Relaxed point defects in CaV2O6 (C2/m)

Each is one defect in a periodic cell, named by the atoms that it adds and removes. Nearby atoms may have rearranged, and its site needn't be the most stable one. Unless it was free, the lattice is the bulk crystal's, which may come from another functional.

One O vacancy (Ca8O47V16, charge +2), loosely relaxed in r2SCAN:
71
Lattice="-7.2383 1.7896 6.7114 -6.7992 -3.5792 -6.5285 4.6792 -8.9481 -0.061" pbc="T T T"
O -5.497 -5.342 -5.614
O -3.153 -8.976 -4.516
O -3.102 -5.38 -4.445
O -7.895 -3.548 -4.376
V -0.055 -10.697 -4.176
V -4.782 -8.938 -4.126
V -4.745 -5.375 -4.104
O -0.398 -8.94 -3.68
O -5.073 -10.771 -3.631
O -5.067 -7.157 -3.647
O -5.041 -3.568 -3.636
V -6.906 -3.565 -2.9
O -1.68 -10.782 -2.809
O -6.399 -8.934 -2.765
O -1.757 -7.149 -2.788
O -6.37 -5.325 -2.793
V -2.034 -8.923 -2.381
V -2.073 -5.329 -2.376
V -6.739 -10.696 -2.345
V -6.645 -7.132 -2.272
O -3.674 -8.984 -2.034
O -3.714 -5.319 -1.994
O -3.648 -1.787 -2.004
O -8.27 -7.139 -1.919
O -7.968 -3.59 -1.65
O -1.305 -8.962 -0.864
O -1.249 -1.765 -0.869
O -5.869 -7.114 -0.784
O -10.603 -5.365 -0.809
O -1.353 -5.289 -0.844
O -10.667 -1.851 -0.783
Ca -0.128 -7.087 -0.075
Ca -4.713 -9.019 0.033
Ca 0.028 -3.552 0.014
Ca -4.704 -1.735 0.026
Ca -9.325 -10.726 0.108
Ca -9.352 -7.162 0.121
Ca -4.399 -5.536 0.202
Ca -9.416 -3.598 0.176
O 1.176 -8.884 0.811
O -3.294 -7.358 0.925
O 1.234 -5.389 0.917
O -3.498 -3.521 0.867
O -8.093 -8.948 1.049
O -8.116 -1.814 1.024
O -8.171 -5.366 1.058
O -1.096 -3.541 2.024
O -5.671 -8.918 2.136
O -0.961 -7.159 2.114
O -5.74 -5.357 2.072
O -5.708 -1.83 2.109
V -2.723 -3.6 2.369
V -2.923 0.014 2.422
V -2.606 -7.241 2.466
V -7.352 -5.359 2.524
V -7.34 -1.824 2.517
O -2.999 -5.385 2.756
O -2.966 -1.743 2.86
O -7.635 -3.587 3.038
O -7.563 -0.037 3.054
O -4.267 -7.168 3.742
O -4.256 -3.588 3.741
O -4.339 -0.009 3.716
O -8.989 -1.777 3.839
V -4.556 -5.394 4.232
V -4.595 -1.836 4.238
V -9.244 0.002 4.337
O -1.577 -7.12 4.552
O -6.179 -5.375 4.636
O -6.212 -1.843 4.645
O -3.767 -5.38 5.717

One O vacancy (Ca8O47V16, charge +1, atomic moments summing to 1 μB), loosely relaxed in r2SCAN:
71
Lattice="-7.2383 1.7896 6.7114 -6.7992 -3.5792 -6.5285 4.6792 -8.9481 -0.061" pbc="T T T"
O -5.511 -5.343 -5.613
O -3.147 -8.979 -4.513
O -3.113 -5.375 -4.45
O -7.891 -3.561 -4.343
V -0.066 -10.7 -4.174
V -4.783 -8.964 -4.131
V -4.757 -5.39 -4.102
O -0.384 -8.932 -3.694
O -5.089 -10.724 -3.619
O -5.06 -7.162 -3.648
O -5.047 -3.569 -3.624
V -6.909 -3.568 -2.9
O -1.669 -10.748 -2.81
O -6.401 -8.923 -2.754
O -1.75 -7.143 -2.817
O -6.361 -5.353 -2.792
V -2.031 -8.936 -2.387
V -2.061 -5.344 -2.385
V -6.719 -10.696 -2.341
V -6.639 -7.123 -2.26
O -3.666 -8.97 -2.021
O -3.699 -5.329 -1.988
O -3.641 -1.794 -2.005
O -8.264 -7.14 -1.906
O -7.924 -3.586 -1.605
O -1.296 -8.934 -0.869
O -1.327 -5.302 -0.86
O -1.24 -1.782 -0.871
O -5.864 -7.116 -0.763
O -10.608 -5.369 -0.785
O -10.659 -1.843 -0.769
Ca -0.093 -7.093 -0.067
Ca -4.717 -9.01 0.036
Ca 0.045 -3.563 0.002
Ca -4.715 -1.728 0.007
Ca -9.344 -10.734 0.115
Ca -9.361 -7.166 0.124
Ca -4.404 -5.536 0.2
Ca -9.411 -3.592 0.172
O 1.165 -8.899 0.749
O -3.311 -7.35 0.937
O 1.243 -5.379 0.899
O -3.521 -3.525 0.855
O -8.103 -8.955 1.049
O -8.172 -5.367 1.048
O -8.131 -1.799 1.029
O -1.11 -3.55 2.002
O -5.68 -8.928 2.135
O -0.969 -7.143 2.102
O -5.739 -5.357 2.064
O -5.714 -1.824 2.081
V -2.736 -3.564 2.362
V -2.955 0.016 2.381
V -2.606 -7.214 2.473
V -7.352 -5.355 2.516
V -7.334 -1.808 2.516
O -3.01 -5.384 2.779
O -2.998 -1.801 2.897
O -7.629 -3.58 3.021
O -7.564 -0.029 3.055
O -4.335 -0.007 3.731
O -4.272 -7.175 3.754
O -4.273 -3.607 3.764
O -8.987 -1.781 3.837
V -4.554 -5.398 4.241
V -4.569 -1.833 4.242
V -9.237 -0.007 4.336
O -1.567 -7.121 4.552
O -6.185 -5.379 4.625
O -6.205 -1.836 4.619
O -3.779 -5.388 5.737

One Ca vacancy (Ca7O48V16, charge -2), relaxed in r2SCAN:
71
Lattice="-7.2383 1.7896 6.7114 -6.7992 -3.5792 -6.5285 4.6792 -8.9481 -0.061" pbc="T T T"
O -5.382 -5.475 -5.631
O -3.166 -8.937 -4.499
O -3.092 -5.38 -4.419
O -7.813 -3.566 -4.371
V -0.07 -10.759 -4.18
V -4.8 -8.928 -4.119
V -4.76 -5.37 -4.112
O -5.081 -10.719 -3.659
O -0.386 -8.941 -3.687
O -5.061 -3.59 -3.651
O -5.045 -7.168 -3.567
O -1.74 -10.728 -2.858
O -6.417 -8.942 -2.779
O -1.736 -7.157 -2.844
O -6.41 -5.373 -2.796
V -1.987 -8.939 -2.352
V -2 -5.347 -2.39
V -6.721 -10.754 -2.317
V -6.696 -7.156 -2.304
V -6.706 -3.566 -2.326
O -3.703 -1.77 -2.044
O -3.615 -8.955 -1.941
O -8.335 -7.16 -1.939
O -3.618 -5.358 -1.94
O -8.316 -3.587 -1.856
O -1.194 -8.931 -0.861
O -1.177 -5.335 -0.908
O -1.368 -1.855 -0.91
O -5.954 -7.146 -0.786
O -10.596 -5.451 -0.78
O -5.882 -3.563 -0.844
O -10.65 -1.811 -0.736
Ca 0.119 -7.121 -0.039
Ca -0.001 -3.451 -0.023
Ca -4.757 -8.968 0.07
Ca -9.357 -7.289 0.146
Ca -4.677 -5.37 0.061
Ca -4.597 -1.772 0.056
Ca -9.474 -3.619 0.16
O 1.293 -8.927 0.861
O 1.241 -5.288 0.903
O -3.4 -3.594 0.91
O -7.987 -8.886 1.033
O -3.475 -7.176 0.969
O -8.179 -5.404 1.031
O -8.16 -1.809 0.984
O -1.039 -7.152 1.975
O -5.738 -5.381 2.062
O -1.021 -3.58 2.065
O -5.74 -1.784 2.066
O -5.653 -8.972 2.169
V -2.648 -7.174 2.448
V -2.661 -3.583 2.428
V -2.633 0.015 2.44
V -7.355 -5.392 2.512
V -7.369 -1.801 2.475
O -2.946 -5.367 2.921
O -2.938 -1.798 2.901
O -7.619 -3.583 2.967
O -7.616 -0.01 2.981
O -4.31 -3.571 3.691
O -4.297 -7.15 3.775
O -8.967 -1.799 3.809
O -4.273 -0.02 3.783
V -4.595 -5.37 4.236
V -4.556 -1.812 4.242
V -9.286 0.02 4.304
O -1.543 -7.173 4.491
O -6.263 -5.358 4.541
O -6.189 -1.802 4.623
O -3.974 -5.266 5.754

One Ca vacancy (Ca7O48V16, charge -1, atomic moments summing to 0.8 μB), relaxed in r2SCAN:
71
Lattice="-7.2383 1.7896 6.7114 -6.7992 -3.5792 -6.5285 4.6792 -8.9481 -0.061" pbc="T T T"
O -5.378 -5.466 -5.629
O -3.163 -8.946 -4.493
O -3.088 -5.37 -4.413
O -7.82 -3.543 -4.356
V -0.071 -10.759 -4.172
V -4.799 -8.923 -4.122
V -4.761 -5.376 -4.109
O -5.095 -10.72 -3.655
O -0.375 -8.943 -3.687
O -5.042 -7.168 -3.57
O -5.05 -3.587 -3.648
O -1.732 -10.732 -2.862
O -6.415 -8.944 -2.777
O -1.74 -7.161 -2.848
O -6.405 -5.367 -2.798
V -2.012 -5.363 -2.393
V -6.699 -10.751 -2.321
V -1.995 -8.941 -2.349
V -6.701 -7.154 -2.306
V -6.693 -3.568 -2.316
O -3.711 -1.76 -2.056
O -3.62 -8.968 -1.938
O -8.34 -7.159 -1.945
O -3.63 -5.36 -1.948
O -8.31 -3.586 -1.862
O -1.199 -8.931 -0.863
O -1.19 -5.332 -0.914
O -1.379 -1.853 -0.912
O -5.961 -7.145 -0.79
O -10.6 -5.45 -0.778
O -5.882 -3.557 -0.833
O -10.657 -1.816 -0.733
Ca 0.113 -7.113 -0.048
Ca 0.003 -3.451 -0.021
Ca -4.762 -8.968 0.068
Ca -9.36 -7.289 0.145
Ca -4.677 -5.37 0.061
Ca -4.594 -1.772 0.056
Ca -9.468 -3.628 0.17
O 1.3 -8.923 0.858
O 1.245 -5.29 0.901
O -3.393 -3.595 0.913
O -7.976 -8.886 1.035
O -3.474 -7.182 0.957
O -8.167 -5.408 1.037
O -8.156 -1.808 0.986
O -1.046 -7.153 1.984
O -5.725 -5.38 2.069
O -1.016 -3.581 2.069
O -5.735 -1.771 2.063
O -5.644 -8.981 2.181
V -2.661 -7.172 2.439
V -2.655 -3.586 2.43
V -2.656 0.012 2.446
V -7.342 -5.377 2.515
V -7.361 -1.798 2.472
O -2.951 -5.373 2.922
O -2.94 -1.796 2.9
O -7.615 -3.578 2.97
O -7.623 -0.007 2.986
O -4.313 -3.571 3.693
O -4.306 -7.153 3.772
O -8.979 -1.797 3.81
O -4.26 -0.019 3.78
V -4.595 -5.364 4.231
V -4.556 -1.816 4.245
V -9.285 0.019 4.295
O -1.536 -7.195 4.478
O -6.268 -5.369 4.534
O -6.192 -1.794 4.618
O -3.979 -5.273 5.752

One V vacancy (Ca8O48V15, charge -5), loosely relaxed in r2SCAN:
71
Lattice="-7.2383 1.7896 6.7114 -6.7992 -3.5792 -6.5285 4.6792 -8.9481 -0.061" pbc="T T T"
O -5.545 -5.577 -5.675
O -7.824 -3.56 -4.903
O -3.169 -9.029 -4.5
O -3.149 -5.437 -4.48
V -0.17 -10.792 -4.157
V -4.829 -8.957 -4.21
V -4.788 -5.414 -4.159
O -4.991 -3.594 -4.008
O -5.276 -10.703 -3.916
O -0.297 -8.882 -3.638
O -4.982 -7.227 -3.613
O -6.383 -8.949 -2.857
O -1.801 -7.179 -2.883
O -1.561 -10.665 -2.827
O -6.312 -5.458 -2.796
V -6.701 -10.727 -2.389
V -2.027 -5.44 -2.371
O -8.728 -3.436 -2.448
V -1.969 -9.028 -2.328
V -6.665 -7.088 -2.346
O 1.057 -7.088 -1.982
O -3.646 -5.307 -1.959
O -3.596 -9.113 -1.865
O -8.317 -7.148 -1.913
O -3.589 -1.881 -1.824
O -1.238 -5.5 -0.878
O -1.109 -1.673 -0.912
O -1.169 -8.859 -0.843
O -5.914 -7.202 -0.813
O -10.476 -5.25 -0.847
O -10.721 -1.784 -0.781
Ca -8.299 -3.569 -0.32
O -6.171 -3.532 -0.226
Ca -4.938 -5.24 -0.027
Ca -0.188 -3.607 -0.03
Ca -4.834 -8.961 0.116
Ca -9.463 -7.109 0.09
Ca -4.857 -1.845 0.115
Ca 0.227 -7.251 0.152
Ca -13.614 -1.8 0.177
O 1.298 -5.222 0.762
O -3.378 -3.63 0.913
O -8.054 -8.764 0.992
O -3.624 -7.151 0.982
O -8.088 -5.489 1.013
O -8.146 -1.683 1.071
O -3.623 -0.143 1.078
O -1.171 -7.06 1.918
O -1.027 -3.618 2.097
O -5.713 -5.33 2.195
O -5.71 -8.898 2.289
O -5.761 -1.831 2.267
V -2.758 -7.129 2.42
V -7.353 -5.402 2.534
V -2.684 -3.564 2.452
V -2.446 -0.026 2.464
V -7.402 -1.778 2.583
O -3.007 -5.369 2.945
O -2.975 -1.853 2.893
O -7.689 -3.579 2.994
O -7.618 0.031 3.032
O -4.364 -7.139 3.802
O -4.265 -3.586 3.838
O -4.547 0.017 3.775
O -8.919 -1.785 3.951
V -4.556 -5.343 4.308
V -4.58 -1.704 4.27
V -9.252 0.032 4.369
O -1.56 -7.035 4.46
O -6.182 -1.876 4.781
O -3.744 -5.424 5.791

One V vacancy (Ca8O48V15, charge -4, atomic moments summing to 0.8 μB), loosely relaxed in r2SCAN:
71
Lattice="-7.2383 1.7896 6.7114 -6.7992 -3.5792 -6.5285 4.6792 -8.9481 -0.061" pbc="T T T"
O -5.541 -5.585 -5.685
O -7.801 -3.554 -4.836
O -3.146 -9.033 -4.5
V -0.162 -10.791 -4.17
V -4.801 -8.954 -4.2
V -4.771 -5.413 -4.184
O -4.99 -3.599 -4.037
O -5.238 -10.705 -3.883
O -0.286 -8.876 -3.655
O -4.971 -7.221 -3.615
O -1.794 -7.177 -2.885
O -1.51 -10.674 -2.784
O -6.361 -8.952 -2.835
O -6.279 -5.447 -2.777
V -6.679 -10.73 -2.387
V -2.001 -5.442 -2.37
O -8.703 -3.486 -2.376
V -1.939 -9.025 -2.319
V -6.644 -7.081 -2.342
O 1.061 -7.091 -2.014
O -3.629 -5.281 -1.984
O -3.565 -9.103 -1.863
O -8.295 -7.149 -1.93
O -3.568 -1.911 -1.803
O -1.23 -5.505 -0.873
O -1.091 -1.666 -0.914
O -1.141 -8.842 -0.831
O -5.903 -7.19 -0.801
O -10.487 -5.227 -0.82
O -10.657 -1.835 -0.783
O -6.375 -3.511 -0.258
Ca -8.809 -3.56 -0.201
Ca -4.891 -5.295 -0.057
Ca -0.158 -3.612 -0.047
Ca -4.824 -8.95 0.106
Ca -9.475 -7.129 0.063
Ca -4.787 -1.757 0.134
Ca 0.265 -7.24 0.159
Ca -13.625 -1.799 0.206
O 1.321 -5.227 0.774
O -3.478 -3.629 0.925
O -8.05 -8.754 0.985
O -3.611 -7.129 0.966
O -8.138 -5.463 1.002
O -8.18 -1.698 1.063
O -3.579 -0.137 1.096
O -1.159 -7.06 1.928
O -5.743 -5.276 2.11
O -1.068 -3.62 2.05
O -10.373 -3.645 2.163
O -5.782 -1.869 2.209
O -5.708 -8.905 2.284
V -2.751 -7.127 2.412
V -2.709 -3.567 2.443
V -7.371 -5.4 2.509
V -2.425 -0.019 2.519
V -7.417 -1.775 2.564
O -2.98 -1.858 2.899
O -3.011 -5.372 2.951
O -7.701 -3.578 2.979
O -7.609 0.031 3.013
O -4.367 -7.146 3.785
O -4.53 0.008 3.755
O -4.243 -3.589 3.876
O -8.894 -1.783 3.953
V -4.545 -5.359 4.319
V -4.564 -1.709 4.268
V -9.237 0.029 4.375
O -1.529 -7.037 4.485
O -6.165 -1.884 4.756
O -3.763 -5.456 5.811

One interstitial O atom (Ca8O49V16, charge -2), relaxed in r2SCAN:
73
Lattice="-7.2383 1.7896 6.7114 -6.7992 -3.5792 -6.5285 4.6792 -8.9481 -0.061" pbc="T T T"
O -5.595 -5.428 -5.607
O -3.247 -8.868 -4.612
O -7.807 -3.433 -4.433
V -0.127 -10.7 -4.273
V -4.804 -5.358 -4.112
V -4.803 -8.894 -3.964
O -0.43 -8.905 -3.824
O -5.065 -3.53 -3.729
O -5.011 -10.654 -3.529
O -5.051 -7.073 -3.486
O -1.71 -10.665 -2.916
O -1.719 -7.107 -2.925
O -6.426 -5.291 -2.799
O -6.397 -8.886 -2.57
V -2.032 -5.322 -2.461
V -1.94 -8.893 -2.415
V -6.67 -10.822 -2.301
V -6.72 -7.126 -2.263
V -6.675 -3.52 -2.345
O -3.667 -5.299 -2.063
O -3.646 -1.702 -2.119
O -3.583 -8.881 -2.016
O -8.373 -7.085 -1.96
O -8.279 -3.517 -1.895
O -1.146 -8.873 -0.937
O -1.299 -5.345 -0.945
O -5.826 -3.461 -0.881
O -1.306 -1.722 -0.935
O -6.006 -7.012 -0.732
O -10.541 -5.285 -0.746
O -10.711 -1.817 -0.657
Ca 0.192 -6.997 -0.121
Ca -0.067 -3.588 -0.058
Ca -4.776 -8.911 -0.042
Ca -4.623 -5.289 0.005
Ca -4.491 -1.691 0.019
Ca -9.415 -7.123 0.105
Ca -9.417 -3.546 0.096
Ca -13.968 -1.803 0.151
O -3.437 -7.13 0.814
O -3.307 -3.546 0.818
O -8.134 -8.913 0.933
O 1.293 -8.785 0.872
O -8.138 -5.311 0.976
O -8.219 -1.751 0.967
O 0.931 -5.271 1.296
O -1.022 -7.149 1.904
O -5.77 -1.765 1.888
O -5.74 -8.892 2.035
O -5.716 -5.324 1.992
O -0.973 -3.583 2.076
O -10.406 -3.578 2.187
V -2.637 -7.127 2.309
V -2.62 -3.492 2.373
V -7.331 -1.726 2.412
V -7.325 -5.311 2.451
V -2.669 0.047 2.465
O -2.798 -1.747 2.71
O -2.927 -5.357 2.82
O -7.677 0.041 2.838
O -7.584 -3.528 2.974
O -4.263 -7.158 3.631
O -4.298 -3.609 3.594
O -9.018 -1.748 3.787
O -4.189 0.078 3.757
V -4.522 -5.407 4.143
V -9.241 0.034 4.235
O -1.546 -7.205 4.477
O -6.178 -5.553 4.451
O -6.361 -1.395 4.502
V -4.961 -2.319 4.748
O -3.746 -5.446 5.642
O -5.626 -3.443 5.777

One interstitial O atom (Ca8O49V16, charge -1, atomic moments summing to 0.9 μB), loosely relaxed in r2SCAN:
73
Lattice="-7.2383 1.7896 6.7114 -6.7992 -3.5792 -6.5285 4.6792 -8.9481 -0.061" pbc="T T T"
O -5.588 -5.43 -5.629
O -3.247 -8.879 -4.711
O -7.799 -3.432 -4.448
V -0.101 -10.708 -4.264
V -4.793 -5.354 -4.14
V -4.735 -8.9 -3.974
O -0.434 -8.901 -3.822
O -5.056 -3.534 -3.731
O -5.011 -10.644 -3.588
O -5.025 -7.091 -3.528
O -1.703 -10.668 -2.921
O -1.725 -7.118 -2.938
O -6.42 -5.304 -2.837
O -6.41 -8.883 -2.692
V -2.055 -5.333 -2.46
V -1.914 -8.901 -2.414
V -6.672 -3.532 -2.365
V -6.67 -10.818 -2.327
V -6.706 -7.133 -2.32
O -3.59 -8.887 -2.096
O -3.692 -5.314 -2.078
O -3.673 -1.706 -2.128
O -8.371 -7.083 -2.025
O -8.285 -3.529 -1.925
O -1.186 -8.886 -0.91
O -1.348 -5.374 -0.934
O -5.839 -3.484 -0.896
O -1.344 -1.701 -0.933
O -6.011 -7.054 -0.779
O 1.475 -5.219 -0.836
O -10.662 -1.752 -0.71
O -10.609 -5.33 -0.638
Ca 0.128 -7.041 -0.089
Ca -0.164 -3.556 -0.092
Ca -4.704 -8.899 -0.031
Ca -4.639 -5.298 0.011
Ca -4.504 -1.719 0.021
Ca -9.243 -7.128 0.077
Ca -9.422 -3.522 0.074
Ca -13.986 -1.796 0.152
O -3.417 -7.102 0.848
O -8.098 -8.934 0.937
O 1.281 -8.82 0.89
O -3.336 -3.558 0.875
O -8.101 -5.275 0.969
O -8.217 -1.758 0.971
O 0.965 -5.233 1.205
O -5.776 -1.756 1.898
O -5.713 -8.884 2.045
O -1.009 -7.125 1.959
O -5.697 -5.32 2.031
O -0.965 -3.605 2.045
O -10.392 -3.566 2.174
V -2.632 -7.117 2.35
V -2.597 -3.5 2.408
V -7.335 -1.724 2.417
V -7.316 -5.293 2.46
V -2.651 0.021 2.468
O -2.763 -1.759 2.746
O -2.935 -5.343 2.877
O -7.682 0.048 2.851
O -7.58 -3.522 2.994
O -4.271 -7.149 3.658
O -4.334 -3.578 3.673
O -9.013 -1.75 3.816
O -4.164 0.069 3.793
V -4.529 -5.413 4.171
V -9.265 0.032 4.232
O -1.537 -7.213 4.503
O -6.191 -5.516 4.487
O -6.341 -1.38 4.504
V -4.98 -2.32 4.799
O -3.761 -5.4 5.672

One interstitial Ca atom (Ca9O48V16, charge +2), loosely relaxed in r2SCAN:
73
Lattice="-7.2383 1.7896 6.7114 -6.7992 -3.5792 -6.5285 4.6792 -8.9481 -0.061" pbc="T T T"
Ca -6.819 -3.594 -6.457
O -5.429 -5.434 -5.675
O -3.176 -8.916 -4.421
O -3.115 -5.458 -4.399
O -7.783 -3.601 -4.281
V -0.089 -10.742 -4.193
V -4.834 -8.944 -4.138
V -4.764 -5.412 -4.116
O -0.43 -8.913 -3.865
O -5.027 -3.61 -3.722
O -5.044 -10.711 -3.56
O -5.081 -7.191 -3.59
O -1.703 -10.744 -2.922
O -6.454 -8.962 -2.769
O -1.706 -7.146 -2.818
O -6.41 -5.383 -2.827
O -1.785 -3.567 -2.739
V -1.924 -8.886 -2.455
V -6.766 -7.173 -2.352
V -6.611 -3.639 -2.397
V -6.74 -10.763 -2.317
V -2.058 -5.334 -2.337
O -3.701 -1.737 -2.056
O -8.412 -7.114 -2.002
O -3.685 -5.417 -1.971
O -3.452 -9.083 -1.732
O -8.149 -3.472 -1.681
O -0.966 -9.058 -1.03
O -5.654 -3.503 -0.968
O -6.077 -7.082 -0.814
O -1.286 -5.367 -0.839
O -1.431 -1.763 -0.77
O -10.685 -5.55 -0.748
O -10.695 -1.776 -0.738
Ca -7.055 -1.806 -0.358
Ca 0.022 -3.578 -0.097
Ca -0.045 -7.151 -0.027
Ca -5.006 -8.863 0.088
Ca -4.676 -5.392 0.072
Ca -9.755 -3.664 0.136
Ca -9.238 -7.165 0.225
Ca -3.967 -1.793 0.183
O 1.431 -8.738 0.877
O 1.251 -5.374 0.879
O -3.261 -3.778 0.936
O -7.986 -9.003 0.959
O -3.435 -7.238 0.982
O -8.144 -5.205 0.995
O -8.532 -1.807 1.243
O -5.969 -1.775 1.691
O -1.006 -7.255 2.098
O -5.731 -5.342 2.097
O -0.931 -3.563 2.091
O -5.674 -8.897 2.226
V -2.649 -7.208 2.47
V -7.35 -5.312 2.477
V -2.57 -3.667 2.469
V -2.652 0.067 2.497
V -7.417 -1.796 2.57
O -3.04 -1.793 2.751
O -2.853 -5.417 2.97
O -7.613 -3.55 3.077
O -7.642 -0.033 3.073
O -4.267 -3.611 3.68
O -4.267 -7.151 3.813
O -4.17 -0.038 3.854
V -4.494 -1.87 4.221
V -4.52 -5.371 4.3
V -9.295 0.032 4.344
O -6.163 -1.793 4.434
O -1.566 -7.26 4.6
O -6.147 -5.351 4.666
O -3.735 -5.327 5.785

One interstitial Ca atom (Ca9O48V16, charge +1, atomic moments summing to 1 μB), loosely relaxed in r2SCAN:
73
Lattice="-7.2383 1.7896 6.7114 -6.7992 -3.5792 -6.5285 4.6792 -8.9481 -0.061" pbc="T T T"
Ca -6.83 -3.602 -6.426
O -5.438 -5.442 -5.669
O -3.155 -8.912 -4.454
O -3.119 -5.461 -4.397
O -7.778 -3.621 -4.263
V -0.087 -10.744 -4.188
V -4.811 -8.955 -4.139
V -4.77 -5.416 -4.106
O -5.021 -3.613 -3.728
O -5.029 -10.712 -3.564
O -5.056 -7.212 -3.583
O -1.685 -10.684 -2.922
O -1.681 -7.135 -2.851
O -6.443 -8.967 -2.763
O -6.37 -5.434 -2.82
O -1.786 -3.571 -2.744
V -1.915 -8.895 -2.462
V -6.681 -3.631 -2.453
V -6.754 -7.15 -2.351
V -6.736 -10.746 -2.313
V -2.042 -5.354 -2.334
O -3.687 -1.716 -2.059
O -8.432 -7.094 -2.04
O 1.101 -7.147 -2.016
O -3.661 -5.449 -1.953
O -3.463 -9.061 -1.749
O -8.204 -3.476 -1.67
O -0.98 -9.027 -1.009
O -5.645 -3.472 -0.958
O -6.129 -7.1 -0.771
O -10.678 -5.558 -0.755
O -1.259 -5.375 -0.842
O -1.409 -1.776 -0.769
O -10.672 -1.775 -0.741
Ca -7.053 -1.835 -0.395
Ca 0.048 -3.586 -0.105
Ca -0.045 -7.165 -0.001
Ca -4.77 -5.337 0.032
Ca -4.989 -8.851 0.071
Ca -9.756 -3.666 0.131
Ca -9.18 -7.159 0.191
Ca -4.023 -1.837 0.17
O 1.418 -8.766 0.88
O 1.244 -5.383 0.888
O -8 -9.011 0.97
O -3.447 -7.208 0.984
O -8.128 -5.179 0.983
O -3.287 -3.802 0.966
O -8.536 -1.805 1.235
O -5.977 -1.756 1.688
O -1.017 -7.252 2.113
O -5.724 -5.34 2.115
O -0.928 -3.577 2.059
O -5.675 -8.892 2.214
V -2.664 -7.191 2.472
V -7.348 -5.302 2.473
V -2.555 -3.668 2.479
V -2.668 0.055 2.504
V -7.431 -1.787 2.559
O -7.653 -7.107 2.827
O -3.054 -1.808 2.757
O -2.849 -5.426 2.995
O -7.588 -3.533 3.077
O -7.643 -0.03 3.076
O -4.289 -3.617 3.685
O -4.265 -7.152 3.819
O -4.186 -0.036 3.844
V -4.499 -1.875 4.217
V -4.516 -5.374 4.315
O -6.167 -1.786 4.441
V -9.283 0.024 4.351
O -1.554 -7.259 4.633
O -3.718 -5.325 5.796

One interstitial V atom (Ca8O48V17, charge +5), loosely relaxed in r2SCAN:
73
Lattice="-7.2383 1.7896 6.7114 -6.7992 -3.5792 -6.5285 4.6792 -8.9481 -0.061" pbc="T T T"
O -5.497 -5.361 -5.641
O -7.778 -3.44 -4.504
O -3.112 -5.351 -4.447
O -3.105 -8.967 -4.334
V -0.066 -10.771 -4.118
V -4.828 -8.884 -4.067
V -4.778 -5.339 -4.131
O -0.33 -8.988 -3.658
O -5.092 -10.733 -3.61
O -5.086 -7.151 -3.615
O -5.096 -3.573 -3.599
O -6.517 -5.338 -2.918
O -1.745 -7.196 -2.813
O -1.741 -10.687 -2.734
O -6.363 -8.988 -2.668
V -2.254 -8.952 -2.547
V -6.554 -10.815 -2.371
V -6.794 -7.057 -2.387
V -2.116 -5.407 -2.419
V -6.73 -3.587 -2.285
O -8.44 -7.219 -2.043
O -3.714 -5.351 -1.992
O -8.382 -3.563 -1.983
O -3.668 -1.816 -1.994
O -3.753 -8.917 -1.901
O -1.267 -5.352 -0.963
O -1.195 -1.775 -1.002
O -6.136 -6.912 -0.855
O -10.475 -5.344 -0.763
O -6.015 -3.662 -0.775
O -10.744 -2.038 -0.755
O -1.442 -8.937 -0.6
Ca 0.094 -7.134 -0.1
Ca -5.51 -8.896 -0.023
Ca 0.005 -3.562 -0.023
Ca -4.643 -1.85 0.02
Ca -9.324 -10.734 0.103
Ca -4.54 -5.449 0.134
Ca -9.297 -7.21 0.179
Ca -9.083 -3.525 0.259
O -8.327 -1.311 0.535
O -3.562 -7.612 0.699
V -2.584 -9.012 0.777
O 1.296 -8.951 0.879
O 1.319 -5.351 0.932
O -3.328 -3.538 0.939
O -7.927 -8.965 0.996
O -8.079 -5.451 1.094
O -1.214 -7.331 1.827
O -6.063 -1.478 1.83
O -5.633 -5.438 2.138
O -0.939 -3.627 2.063
O -5.664 -9.007 2.253
V -2.57 -3.568 2.426
V -2.588 0.038 2.41
V -7.258 -5.493 2.554
O -2.958 -5.402 2.785
V -2.48 -7.111 2.896
O -7.53 -3.566 2.866
O -7.65 0.005 2.893
O -2.846 -1.767 2.95
V -7.129 -1.906 3.103
O -4.307 -7.15 3.736
O -4.28 -3.53 3.691
O -4.352 -0.045 3.7
O -8.902 -1.798 3.798
V -4.611 -5.35 4.175
V -4.278 -1.803 4.243
V -9.303 0.015 4.264
O -1.569 -7.132 4.417
O -6.248 -5.295 4.544
O -6.12 -1.85 4.538
O -3.831 -5.351 5.658
